Relaxed point defects in PrTa3O9 (P21/m)

Each is one defect in a periodic cell, named by the atoms that it adds and removes. Nearby atoms may have rearranged, and its site needn't be the most stable one. Unless it was free, the lattice is the bulk crystal's, which may come from another functional.

Pr in place of one Ta atom (O72Pr9Ta23, charge -2), loosely relaxed in r2SCAN:
104
Lattice="6.131 -7.6936 6.2588 6.131 7.6936 6.2588 -6.9807 -7.6936 6.2392" pbc="T T T"
O 0.379 0.332 1.09
O 2.629 1.922 2.937
Ta -3.49 -3.846 3.127
Pr -0.506 -1.912 3.265
O 1.28 -0.323 3.456
O 1.196 -3.588 3.651
O -3.322 -3.976 5.11
O 3.223 -3.967 5.129
O -0.799 -3.528 5.149
O 3.217 0.168 5.113
O 3.216 3.761 5.127
O 1.022 -5.765 5.272
Ta 1.172 -3.826 5.812
O 1.259 -1.925 5.769
Ta 1.186 0.024 5.799
Ta -2.005 -7.712 6.661
Ta 4.518 -7.681 6.683
O 4.466 -5.764 6.739
Ta -1.966 -3.903 6.676
Ta 4.564 -3.848 6.696
Ta 4.53 0.002 6.705
Ta 4.534 3.84 6.7
O -2.107 -5.808 6.774
O 4.427 1.934 6.762
O 4.748 -1.932 7.215
O 4.688 5.774 7.192
O -0.044 -7.361 7.285
O 0.007 -4.285 7.302
O 0.198 0.41 7.339
O 6.432 0.365 7.329
O -4.052 -7.831 7.356
O 2.451 -7.847 7.358
O 6.534 -4.175 7.36
O 2.511 -3.687 7.385
O -1.653 -2.196 7.415
O 2.59 -0.226 7.391
O 6.516 3.556 7.371
O -2 -7.474 8.823
O 4.471 -7.445 8.818
O -2.055 -4.202 8.95
O 4.518 -4.114 8.867
O 4.516 0.255 8.903
O 4.517 3.604 8.872
Pr -0.299 -5.796 9.137
O 2.194 -5.761 9.13
Pr 6.259 -5.814 9.221
O 2.238 1.922 9.191
Pr 6.262 1.932 9.191
O 8.774 1.949 9.208
Ta -3.897 -11.525 9.371
Ta -3.876 -7.677 9.359
Ta 2.587 -7.7 9.35
Ta -3.907 -3.85 9.364
Ta 2.634 -3.859 9.363
Ta 2.626 -0.012 9.363
O -3.465 -9.608 9.569
Pr -0.981 -9.638 9.566
O 3.073 -9.606 9.597
O 3.067 -1.939 9.571
Pr 5.593 -1.929 9.595
Pr -0.993 -1.94 9.685
O 0.692 -7.968 9.787
O 0.771 -11.319 9.905
O 0.76 -3.608 9.881
O 7.314 -3.618 9.888
O 0.751 -0.235 9.899
O 7.287 -0.214 9.914
O 5.565 -7.91 11.182
O 2.548 -7.388 11.254
O -1.222 -11.237 11.429
O -1.271 -8.028 11.399
O 2.768 -4.027 11.366
O -1.242 -3.553 11.436
O 5.312 -3.566 11.385
O 5.302 -0.332 11.398
O 2.786 0.117 11.356
O 9.322 0.12 11.386
O 0.486 -5.751 11.548
O 0.605 -13.463 11.573
O 7.21 -5.725 11.552
O 0.804 -9.616 11.96
Ta 0.654 -7.691 12.048
O 0.784 -1.929 11.976
O 7.356 -1.912 11.951
Ta 7.279 0.014 12.041
Ta 0.741 -11.546 12.079
Ta 0.725 -3.85 12.076
Ta 7.285 -3.814 12.074
Ta 0.726 0.008 12.079
Pr 4.086 -7.809 12.871
Ta 4.115 -3.82 12.914
O 4.175 -5.603 13.24
O 4.284 -1.902 13.469
O 2.091 -11.403 13.627
O 6.126 -3.985 13.618
O 2.06 -3.676 13.636
O 1.82 -7.854 13.708
O 8.633 -3.687 13.656
O 4.098 -4.039 15.19
O 4.075 -7.432 15.31
Pr 5.815 -5.752 15.331
Ta 2.212 -7.684 15.607
O 2.609 -9.624 15.782
O 4.894 -8.005 17.71

Pr in place of one Ta atom (O72Pr9Ta23, charge -1, atomic moments summing to 0.9 μB), loosely relaxed in r2SCAN:
104
Lattice="6.131 -7.6936 6.2588 6.131 7.6936 6.2588 -6.9807 -7.6936 6.2392" pbc="T T T"
O 0.379 0.324 1.095
O 2.625 1.919 2.939
Ta -3.488 -3.846 3.132
Pr -0.509 -1.917 3.266
O 1.278 -0.318 3.482
O 1.196 -3.59 3.65
O -3.329 -3.976 5.11
O 3.22 -3.964 5.132
O -0.8 -3.535 5.147
O 3.226 0.162 5.105
O 3.218 3.765 5.125
O 1.023 -5.763 5.276
Ta 1.168 -3.839 5.813
O 1.24 -1.922 5.763
Ta 1.231 0.01 5.765
Ta -2.004 -7.704 6.657
Ta 4.516 -7.683 6.687
O 4.462 -5.765 6.745
Ta -1.97 -3.902 6.674
Ta 4.565 -3.849 6.7
Ta 4.534 0.005 6.705
Ta 4.537 3.842 6.699
O -2.101 -5.809 6.771
O 4.42 1.935 6.761
O 4.735 -1.929 7.208
O 4.687 5.773 7.192
O -0.043 -7.36 7.287
O 0.005 -4.282 7.304
O 0.205 0.43 7.326
O 6.428 0.364 7.331
O 2.453 -7.85 7.36
O -4.052 -7.835 7.353
O 6.531 -4.169 7.363
O 2.508 -3.682 7.384
O -1.65 -2.195 7.407
O 2.568 -0.213 7.387
O 6.516 3.556 7.37
O -2.001 -7.475 8.82
O 4.471 -7.449 8.824
O -2.057 -4.202 8.944
O 4.52 -4.11 8.873
O 4.51 0.253 8.896
O 4.513 3.605 8.866
Pr -0.298 -5.794 9.142
O 2.197 -5.761 9.132
Pr 6.252 -5.816 9.218
O 2.234 1.921 9.197
Pr 6.259 1.933 9.189
O 8.779 1.947 9.213
Ta -3.874 -7.675 9.342
Ta -3.898 -11.528 9.381
Ta 2.584 -7.703 9.351
Ta -3.907 -3.85 9.352
Ta 2.631 -3.859 9.355
Ta 2.63 -0.012 9.373
O -3.474 -9.608 9.558
Pr -0.985 -9.632 9.583
O 3.074 -9.606 9.602
O 3.067 -1.938 9.573
Pr 5.594 -1.925 9.588
Pr -1 -1.948 9.687
O 0.691 -7.966 9.791
O 0.766 -11.314 9.891
O 0.763 -3.608 9.888
O 7.313 -3.624 9.899
O 0.744 -0.239 9.881
O 7.286 -0.212 9.919
O 5.57 -7.872 11.19
O 2.549 -7.39 11.259
O -1.224 -11.247 11.426
O -1.271 -8.019 11.398
O 2.778 -4.033 11.37
O -1.241 -3.556 11.435
O 5.314 -3.553 11.401
O 5.3 -0.328 11.397
O 2.78 0.117 11.356
O 9.321 0.113 11.389
O 0.6 -13.464 11.573
O 0.49 -5.752 11.551
O 7.216 -5.729 11.563
O 0.799 -9.617 11.96
Ta 0.652 -7.69 12.048
O 0.79 -1.93 11.979
O 7.341 -1.913 11.958
Ta 7.28 0.018 12.045
Ta 0.735 -11.545 12.079
Ta 0.719 -3.855 12.076
Ta 7.316 -3.812 12.06
Ta 0.718 0.006 12.08
Pr 4.068 -7.819 12.877
Ta 4.097 -3.789 12.911
O 4.269 -5.602 13.225
O 4.302 -1.904 13.47
O 2.088 -11.406 13.624
O 6.133 -4.03 13.609
O 2.068 -3.698 13.631
O 1.815 -7.843 13.71
O 8.624 -3.686 13.654
O 4.097 -4.035 15.174
O 4.075 -7.436 15.302
Pr 5.811 -5.749 15.379
Ta 2.207 -7.685 15.611
O 2.603 -9.627 15.775
O 4.894 -8.003 17.708

Ta in place of one O atom (O71Pr8Ta25, charge +1), loosely relaxed in r2SCAN:
104
Lattice="6.131 -7.6936 6.2588 6.131 7.6936 6.2588 -6.9807 -7.6936 6.2392" pbc="T T T"
O 0.392 0.31 1.097
O 2.662 1.882 3.04
Ta 3.072 -0.022 3.135
Ta 3.081 3.761 3.188
Pr -0.545 -1.919 3.348
O 1.193 -3.603 3.647
O 1.199 -0.257 3.637
O -3.347 -3.971 5.111
O 3.223 -4.005 5.099
O -0.799 -3.605 5.141
O 3.217 0.111 5.133
O 3.213 3.74 5.146
O 1.045 -5.787 5.325
O 1.21 -1.935 5.745
Ta 1.186 -3.856 5.809
Ta 1.173 -0.015 5.821
Ta -2.004 -7.722 6.671
Ta 4.538 -7.698 6.698
Ta -1.965 -3.944 6.652
Ta 4.539 -3.852 6.689
Ta 4.541 -0.002 6.695
Ta 4.551 3.849 6.707
O -2.025 -5.815 6.758
O 4.476 -5.775 6.751
O 4.472 1.931 6.754
O -1.921 -1.931 7.119
O 4.715 -1.93 7.206
O 4.697 5.772 7.218
O -0.035 -7.437 7.346
O -0.011 -4.162 7.33
O 6.504 -4.166 7.339
O 6.517 0.37 7.342
O -4.064 -7.833 7.383
O 2.486 -7.814 7.41
O 2.508 -3.712 7.373
O 2.507 -0.139 7.388
O 0.008 0.303 7.353
O 6.516 3.566 7.356
O -2.032 -4.046 8.818
O -2.036 -7.454 8.859
O 4.511 -7.449 8.878
O 4.511 -4.094 8.869
O 4.516 0.24 8.866
O 4.511 3.617 8.87
O 8.717 1.966 9.048
Pr -0.287 -5.774 9.137
O 2.208 -5.765 9.214
Pr 6.238 -5.781 9.191
O 2.228 1.934 9.214
Pr 6.231 1.932 9.193
Ta -3.917 -11.501 9.345
Ta 2.646 -11.531 9.379
Ta 2.64 -7.689 9.402
Ta 2.636 -3.841 9.375
Ta 2.64 0.005 9.383
Ta 9.2 0.148 9.399
O -3.473 -9.623 9.566
Pr -0.973 -9.617 9.552
O 3.06 -9.606 9.591
Pr -0.941 -1.896 9.632
O 3.056 -1.918 9.552
Pr 5.574 -1.914 9.611
O 0.76 -11.282 9.914
O 0.759 -7.959 9.899
O 0.752 -3.592 9.874
O 7.335 -3.605 9.86
O 0.764 -0.231 9.884
O 7.314 -0.206 9.911
O -1.235 -11.229 11.402
O -1.25 -8.071 11.422
O 5.339 -7.987 11.401
O 2.754 -7.511 11.413
O 2.783 -3.95 11.365
O 5.318 -3.553 11.403
O -1.251 -3.515 11.411
O 5.312 -0.309 11.416
O 9.357 0.002 11.406
O 2.784 0.137 11.377
O 0.558 -13.491 11.521
O 7.147 -5.765 11.581
O 0.585 -5.708 11.551
O 0.803 -1.908 11.946
Ta 0.684 -11.636 12.031
Ta 0.672 -7.606 12.03
O 7.341 -1.938 11.981
O 0.836 -9.627 12.137
Ta 0.716 -3.821 12.074
Ta 7.278 -3.848 12.091
Ta 0.726 -0.019 12.083
Ta 7.297 -0.021 12.083
Ta 4.176 -7.574 12.928
Ta 4.112 -3.807 12.917
O 4.014 -5.71 13.036
O 4.275 -1.923 13.459
O 2.05 -11.659 13.621
Ta 2.18 -9.421 13.64
O 6.081 -4.114 13.603
O 2.06 -3.633 13.622
O 8.61 -3.705 13.655
O 4.099 -7.398 15.111
O 4.081 -4.089 15.114
Pr 5.84 -5.757 15.391
O 2.56 -9.609 15.693
O 4.897 -8.004 17.676

Ta in place of one O atom (O71Pr8Ta25, charge +3), loosely relaxed in r2SCAN:
104
Lattice="6.131 -7.6936 6.2588 6.131 7.6936 6.2588 -6.9807 -7.6936 6.2392" pbc="T T T"
O 0.418 0.302 1.086
O 2.643 1.914 2.968
Ta -3.475 -3.844 3.132
Ta 3.093 3.776 3.243
Pr -0.525 -1.949 3.318
O 1.172 -0.225 3.631
O 1.188 -3.645 3.67
O -3.361 -4.064 5.11
O 3.242 -3.999 5.098
O 3.172 0.157 5.116
O -0.826 -3.532 5.16
O 3.239 3.633 5.168
O 1.022 -5.763 5.355
O 1.247 -1.926 5.701
Ta 1.174 -3.844 5.813
Ta 1.097 -0.018 5.79
Ta -2 -3.909 6.639
Ta 4.384 -0.035 6.637
Ta -2.001 -7.708 6.663
Ta 4.582 -7.701 6.72
O 4.513 -5.771 6.745
Ta 4.53 -3.848 6.683
Ta 4.581 3.818 6.73
O -2.098 -5.777 6.806
O 4.781 1.844 6.802
O 4.644 -1.917 7.155
O 4.688 5.743 7.184
O -0.081 -7.396 7.338
O -0.07 -4.064 7.341
O 6.516 -4.105 7.328
O -0.097 0.228 7.323
O -4.059 -7.844 7.362
O 2.468 -7.799 7.419
O 2.487 -3.727 7.372
O 2.426 -0.105 7.374
O 6.554 3.652 7.4
O 7.183 -0.371 7.529
O 4.549 0.201 8.743
O 4.511 -4.072 8.844
O -2.051 -4.013 8.823
O 4.542 -7.46 8.857
O -2.051 -7.444 8.905
O 4.53 3.58 8.875
Pr -0.314 -5.738 9.114
O 8.733 1.974 9.05
O 2.202 -5.761 9.211
Pr 6.244 -5.742 9.169
O 2.245 1.919 9.206
Pr 6.278 1.906 9.151
Ta -3.941 -7.694 9.316
Ta 2.672 -7.689 9.335
Ta -3.911 -11.475 9.354
Ta 2.633 -3.846 9.377
Ta 2.649 0.008 9.388
Pr -0.984 -9.607 9.542
O -3.498 -9.597 9.57
O 3.068 -9.613 9.583
Pr -0.945 -1.917 9.633
O 3.06 -1.914 9.55
Pr 5.575 -1.903 9.585
Ta 9.304 0.23 9.568
O 0.757 -11.307 9.873
O 0.753 -7.941 9.852
O 0.753 -3.614 9.895
O 7.341 -3.584 9.904
O 0.777 -0.235 9.85
O 7.361 -0.18 10.008
O 2.775 -7.424 11.337
O -1.203 -11.151 11.409
O 5.283 -8.054 11.399
O 2.777 -3.965 11.37
O -1.236 -3.548 11.426
O 5.311 -3.539 11.405
O 5.295 -0.295 11.396
O 2.783 0.165 11.367
O 0.542 -13.48 11.513
O -1.185 -7.996 11.542
O 9.355 0.007 11.498
O 7.095 -5.773 11.577
O 0.56 -5.739 11.681
O 1.097 -9.646 11.95
Ta 0.784 -7.623 11.878
O 0.791 -1.895 11.921
Ta 0.676 -11.63 11.988
Ta 0.739 -3.794 12.094
Ta 7.272 -3.85 12.103
O 7.344 -1.939 12.057
Ta 0.733 -0.006 12.057
Ta 7.274 -0.019 12.092
Ta 4.097 -7.604 12.89
Ta 4.114 -3.81 12.915
O 3.997 -5.731 13.028
O 3.79 -9.598 13.326
O 4.27 -1.907 13.45
O 6.07 -4.131 13.598
O 2.082 -3.608 13.628
O 2.01 -11.444 13.659
O 8.641 -3.776 13.653
Ta 1.761 -9.315 13.842
O 4.084 -7.427 15.067
O 4.083 -4.087 15.128
Pr 5.855 -5.772 15.347
O 2.58 -9.583 15.793
O 4.896 -7.982 17.655

Ta in place of one O atom (O71Pr8Ta25, charge +5), loosely relaxed in r2SCAN:
104
Lattice="6.131 -7.6936 6.2588 6.131 7.6936 6.2588 -6.9807 -7.6936 6.2392" pbc="T T T"
O 0.397 0.277 1.063
O 2.651 1.874 2.892
Pr -0.51 -1.921 3.286
Ta 3.087 3.677 3.284
O 1.255 -0.267 3.632
O 1.217 -3.589 3.653
O 3.245 -3.981 5.098
O -0.77 -3.678 5.098
O 3.25 0.144 5.103
O -3.37 -3.923 5.167
O 3.207 3.716 5.183
O 1.092 -5.802 5.314
Ta 1.216 -3.856 5.798
O 1.156 -1.915 5.762
Ta 1.323 -0.001 5.756
Ta 4.605 -7.686 6.639
Ta -1.907 -3.991 6.615
Ta -2.028 -7.737 6.664
O -2.128 -5.825 6.739
O 4.42 -5.788 6.718
Ta 4.54 -3.857 6.699
Ta 4.506 0.005 6.726
Ta 4.562 3.848 6.721
O 4.439 1.938 6.792
O -1.844 -1.935 7.05
O 4.71 -1.925 7.19
O 4.707 5.792 7.166
O -0.007 -4.21 7.305
O 6.497 -4.25 7.334
O 0.095 0.386 7.343
O -4.061 -7.91 7.358
O 2.448 -7.871 7.351
O -0.057 -7.428 7.354
O 2.501 -3.74 7.379
O 2.533 -0.136 7.366
O 6.461 0.418 7.356
O 6.521 3.573 7.369
O 4.507 -7.453 8.837
O -2.016 -7.447 8.849
O -2.035 -4.083 8.805
O 4.514 -4.098 8.851
O 4.504 0.233 8.874
O 4.51 3.663 8.866
Pr -0.292 -5.751 9.149
O 8.706 1.96 9.052
Ta 2.628 -7.72 9.172
Pr 6.238 -5.793 9.208
Pr 6.173 1.981 9.223
Ta -3.908 -11.488 9.35
Ta -3.88 -7.743 9.307
O 2.278 -5.815 9.32
O 2.24 1.964 9.252
Ta 2.656 -11.495 9.399
Ta 2.644 -3.83 9.38
Ta 2.641 0.013 9.387
Pr -0.949 -9.626 9.501
O 3.042 -1.919 9.536
Ta 9.079 0.181 9.518
O -3.428 -9.625 9.556
Pr 5.572 -1.952 9.573
O 3.104 -9.561 9.687
Pr -0.937 -1.953 9.656
O 0.755 -3.624 9.863
O 7.348 -3.64 9.875
O 0.748 -0.209 9.851
O 7.25 -0.205 9.871
O 0.765 -11.248 9.962
O 0.862 -7.979 10.029
O 5.389 -7.884 11.26
O -1.197 -11.179 11.418
O -1.267 -8.06 11.394
O 2.759 -3.905 11.378
O -1.255 -3.586 11.403
O 5.316 -3.535 11.412
O 5.287 -0.303 11.401
O 9.333 -0.074 11.404
O 2.764 0.106 11.369
O 0.614 -13.46 11.571
O 7.176 -5.762 11.581
O 0.583 -5.72 11.557
O 0.689 -1.903 11.893
Ta 0.511 -7.56 12.036
O 7.332 -1.934 11.953
Ta 0.74 -0.013 12.044
Ta 0.663 -11.612 12.064
Ta 0.725 -3.803 12.087
Ta 7.252 -3.842 12.124
Ta 7.193 -0.031 12.06
O 2.54 -7.85 12.252
O 0.779 -9.572 12.501
Ta 4.477 -7.497 12.831
O 4.082 -5.712 12.811
Ta 4.102 -3.785 12.909
O 4.296 -1.916 13.458
O 6.065 -4.125 13.628
O 2.062 -3.606 13.627
O 2.057 -11.348 13.697
Ta 2.35 -9.324 13.665
O 8.588 -3.646 13.696
O 3.799 -7.634 14.765
O 4.075 -4.147 15.084
Pr 5.866 -5.723 15.482
O 2.572 -9.683 15.624
O 4.887 -7.847 17.557

Ta in place of one O atom (O71Pr8Ta25, charge +7), loosely relaxed in r2SCAN:
104
Lattice="6.131 -7.6936 6.2588 6.131 7.6936 6.2588 -6.9807 -7.6936 6.2392" pbc="T T T"
O 0.429 0.302 1.081
O 2.661 1.902 2.905
Ta 2.983 3.702 3.211
Pr -0.523 -1.936 3.358
O 1.264 -3.594 3.666
O 1.245 -0.248 3.692
O -3.325 -4.086 5.046
O -0.722 -3.936 5.001
O 3.292 3.796 5.061
O 3.252 -3.938 5.15
O 3.21 0.106 5.17
O 1.154 -5.789 5.477
O 0.962 -1.919 5.696
Ta 1.261 -3.846 5.819
Ta 1.291 -0.019 5.81
Ta -1.876 -4.027 6.5
O -2.033 -1.98 6.566
Ta -2.06 -7.731 6.739
Ta 4.673 -7.692 6.668
O 4.45 -5.791 6.723
Ta 4.573 -3.86 6.726
Ta 4.611 3.864 6.674
Ta 4.448 -0.019 6.768
O 4.636 1.9 6.769
O -2.086 -5.807 6.959
O 4.748 5.781 7.149
O 4.776 -1.917 7.224
O 2.469 -7.896 7.309
O 6.555 -4.258 7.326
O -0.044 -4.032 7.329
O -4.061 -7.902 7.408
O -0.091 -7.454 7.435
O 2.521 -3.684 7.419
O 2.509 -0.19 7.413
O -0.045 0.074 7.419
O 6.566 3.61 7.366
O 6.871 0.294 7.481
O 4.509 -7.503 8.801
O -2.157 -3.729 8.784
O 4.562 0.244 8.832
O 4.522 3.691 8.81
O -2.028 -7.431 8.948
O 4.563 -4.092 8.855
O 8.637 -1.868 9.018
Ta 2.613 -7.723 9.132
Pr -0.336 -5.655 9.098
O 2.266 1.947 9.159
O 8.82 1.923 9.158
Pr 6.19 2.053 9.204
O 2.306 -5.813 9.294
Pr 6.202 -5.84 9.253
Ta -3.854 -11.489 9.384
Ta -3.878 -7.761 9.361
Ta 2.711 -3.836 9.414
Pr -0.929 -9.615 9.532
Ta 2.71 0.02 9.459
O -3.429 -9.614 9.594
Pr -0.756 -1.927 9.638
O 3.123 -1.911 9.634
Pr 5.654 -1.949 9.598
Ta 8.99 0.139 9.631
O 3.077 -9.565 9.692
O 0.766 -11.286 9.903
O 0.825 -3.612 9.863
O 0.829 -0.184 9.864
O 0.843 -7.935 9.965
O 7.25 -3.779 9.982
O 7.162 -0.046 10.031
O 5.311 -7.628 11.197
O -1.207 -11.182 11.422
O 2.789 -4.027 11.425
O -1.183 -3.527 11.387
O 5.29 -3.524 11.448
O 9.428 -0.021 11.373
O 2.779 0.226 11.429
O 0.554 -13.497 11.489
O -1.311 -8.03 11.452
O 0.477 -5.67 11.481
O 5.235 -0.316 11.475
O 7.2 -5.794 11.767
Ta 0.452 -7.479 11.943
O 0.805 -1.893 11.881
O 7.365 -1.908 11.897
Ta 0.637 -11.678 11.981
Ta 0.772 -3.784 12.102
Ta 7.262 -3.817 12.122
Ta 0.767 -0.003 12.062
Ta 7.122 -0.008 12.137
O 0.823 -9.602 12.238
O 2.439 -7.734 12.323
Ta 4.409 -7.494 12.787
Ta 4.121 -3.769 12.956
O 4.163 -5.726 13.16
O 2.097 -11.389 13.513
Ta 2.288 -9.434 13.45
O 4.259 -1.909 13.505
O 6.096 -4.022 13.647
O 8.662 -3.678 13.599
O 2.093 -3.636 13.669
O 3.505 -8.068 14.666
O 4.13 -4.093 15.159
Pr 5.918 -5.723 15.371
Ta 8.794 -3.814 15.602
O 4.946 -7.911 17.575

Ta in place of one O atom (O71Pr8Ta25, charge -1), loosely relaxed in r2SCAN:
104
Lattice="6.131 -7.6936 6.2588 6.131 7.6936 6.2588 -6.9807 -7.6936 6.2392" pbc="T T T"
O 0.387 0.316 1.089
O 2.639 1.913 3.008
Ta 3.056 0.041 3.134
Pr -0.554 -1.916 3.36
O 1.187 -3.601 3.645
O 1.183 -0.254 3.646
O -3.323 -3.971 5.079
O 3.221 -3.999 5.104
O 3.214 0.101 5.136
O 3.194 3.837 5.134
O -0.784 -3.602 5.154
O 1.04 -5.767 5.358
O 1.225 -1.937 5.745
Ta 1.189 -3.854 5.822
Ta 1.155 -0.02 5.837
Ta -1.997 -7.727 6.674
Ta 4.515 -7.699 6.667
O -2.005 -5.828 6.727
O 4.469 -5.776 6.745
Ta -1.96 -3.939 6.68
Ta 4.545 -3.854 6.694
Ta 4.529 0.02 6.702
O 4.44 1.948 6.721
Ta 4.525 3.869 6.662
O -1.862 -1.957 7.175
O 4.728 -1.922 7.196
O 4.708 5.781 7.218
O 0.008 -4.164 7.349
O 6.514 -4.179 7.335
O 6.513 0.423 7.341
O 6.507 3.56 7.34
O -4.065 -7.825 7.377
O 2.486 -7.81 7.423
O -0.042 -7.431 7.359
O 2.521 -3.701 7.383
O 2.506 -0.143 7.398
O 0.001 0.266 7.38
O -2.048 -4.092 8.802
O -2.04 -7.452 8.874
O 4.505 -7.447 8.888
O 4.528 -4.099 8.865
O 4.527 0.257 8.855
O 4.509 3.626 8.856
Pr -0.307 -5.761 9.136
O 8.707 1.941 9.051
O 2.219 -5.76 9.221
Pr 6.25 -5.798 9.201
O 2.236 1.93 9.204
Pr 6.238 1.96 9.215
Ta 9.137 -3.768 9.347
Ta 2.641 -7.686 9.425
Ta 2.658 -3.839 9.389
Ta 2.661 -0.005 9.4
Ta 2.645 3.848 9.375
O -3.509 -9.622 9.533
O 3.091 -1.916 9.545
Pr -1.006 -9.618 9.562
O 3.055 -9.602 9.589
Pr -0.913 -1.896 9.581
Pr 5.695 -1.912 9.557
O 0.754 -11.283 9.9
O 0.748 -7.954 9.896
O 0.773 -3.596 9.875
O 0.782 -0.225 9.889
O 7.273 -3.699 9.986
O 7.272 -0.136 10.011
O -1.244 -11.239 11.401
O -1.253 -8.053 11.431
O 5.325 -8.008 11.434
O 2.728 -7.517 11.431
O 2.782 -3.95 11.366
O -1.24 -3.512 11.393
O 5.3 -3.521 11.416
O 5.297 -0.338 11.424
O 9.336 0.002 11.405
O 2.784 0.137 11.378
O 0.56 -13.492 11.507
O 0.582 -5.713 11.541
O 7.147 -5.79 11.628
Ta 0.694 -11.63 12.016
Ta 0.663 -7.604 12.035
O 0.811 -1.907 11.956
O 7.322 -1.931 12.009
O 0.813 -9.625 12.09
Ta 0.712 -3.818 12.072
Ta 7.285 -3.848 12.087
Ta 0.72 -0.013 12.085
Ta 7.303 -0.015 12.094
Ta 4.12 -3.818 12.921
Ta 4.144 -7.608 12.987
O 4.03 -5.72 12.986
O 2.08 -11.742 13.546
O 4.271 -1.929 13.483
Ta 2.151 -9.516 13.611
O 6.075 -4.134 13.607
O 2.058 -3.657 13.616
O 8.608 -3.696 13.654
O 4.084 -7.355 15.081
O 4.078 -4.101 15.12
Pr 5.827 -5.772 15.394
Ta 2.145 -7.675 15.539
Ta 2.206 -3.838 15.601
O 2.843 -9.578 15.758
O 4.9 -7.997 17.663

Ta in place of one O atom (O71Pr8Ta25, charge +2, atomic moments summing to 0.8 μB), loosely relaxed in r2SCAN:
104
Lattice="6.131 -7.6936 6.2588 6.131 7.6936 6.2588 -6.9807 -7.6936 6.2392" pbc="T T T"
O 0.4 0.308 1.097
O 2.669 1.894 3.015
Ta -3.477 -3.84 3.121
Ta 3.096 3.767 3.221
Pr -0.534 -1.927 3.336
O 1.202 -0.248 3.645
O 1.201 -3.612 3.653
O -3.35 -3.998 5.112
O 3.238 -3.994 5.097
O -0.795 -3.6 5.135
O 3.229 0.116 5.13
O 3.208 3.707 5.165
O 1.051 -5.793 5.327
O 1.209 -1.937 5.74
Ta 1.201 -3.859 5.797
Ta 1.178 -0.019 5.812
Ta -1.951 -3.979 6.628
Ta -2.018 -7.741 6.665
Ta 4.55 -7.698 6.723
O -2.068 -5.822 6.748
O 4.47 -5.774 6.744
Ta 4.544 -3.853 6.69
Ta 4.548 -0.011 6.693
Ta 4.558 3.841 6.714
O 4.507 1.919 6.767
O -2.08 -1.946 7.089
O 4.721 -1.929 7.206
O 4.701 5.767 7.215
O -0.061 -7.429 7.348
O -0.022 -4.162 7.316
O 6.516 -4.191 7.329
O -0.023 0.285 7.329
O 6.552 0.329 7.336
O -4.068 -7.853 7.379
O 2.462 -7.818 7.432
O 2.508 -3.712 7.366
O 2.501 -0.135 7.381
O 6.529 3.569 7.358
O -2.039 -7.453 8.849
O -2.03 -4.048 8.803
O 4.521 -7.449 8.871
O 4.513 -4.09 8.858
O 4.519 0.234 8.856
O 4.518 3.611 8.87
Pr -0.294 -5.768 9.134
O 8.734 1.976 9.07
O 2.202 -5.764 9.205
Pr 6.247 -5.771 9.192
O 2.225 1.934 9.211
Pr 6.244 1.919 9.176
Ta -3.909 -11.482 9.341
Ta -3.907 -7.704 9.37
Ta 2.649 -7.693 9.39
Ta 2.633 -3.848 9.366
Ta 2.639 0.001 9.374
Pr -0.968 -9.617 9.534
O 3.051 -1.92 9.549
Ta 9.239 0.199 9.52
O -3.465 -9.613 9.563
O 3.072 -9.606 9.612
Pr -0.936 -1.907 9.644
Pr 5.569 -1.915 9.611
O 0.763 -11.279 9.923
O 0.763 -7.967 9.901
O 0.753 -3.596 9.869
O 7.347 -3.594 9.859
O 0.759 -0.225 9.873
O 7.339 -0.217 9.904
O -1.211 -11.192 11.411
O -1.227 -8.063 11.413
O 5.324 -8.006 11.388
O 2.749 -7.439 11.389
O 2.777 -3.958 11.363
O 5.317 -3.564 11.397
O -1.254 -3.531 11.411
O 5.307 -0.308 11.411
O 2.774 0.127 11.375
O 0.561 -13.489 11.522
O 0.555 -5.707 11.539
O 9.333 -0.023 11.475
O 7.139 -5.769 11.581
O 0.771 -1.908 11.928
Ta 0.681 -11.647 12.017
Ta 0.682 -7.584 11.993
O 7.328 -1.941 11.993
Ta 7.278 -3.851 12.099
Ta 0.722 -3.815 12.073
Ta 0.725 -0.019 12.078
Ta 7.276 -0.027 12.102
O 0.891 -9.613 12.201
Ta 4.157 -7.562 12.878
Ta 4.112 -3.808 12.907
O 4.02 -5.712 13.021
O 4.276 -1.927 13.45
O 2.063 -11.557 13.629
O 6.078 -4.119 13.604
O 2.066 -3.624 13.618
O 8.61 -3.705 13.663
Ta 2.122 -9.379 13.757
O 4.067 -7.429 15.044
O 4.085 -4.094 15.112
Pr 5.842 -5.768 15.375
O 2.623 -9.602 15.78
O 4.883 -7.974 17.666
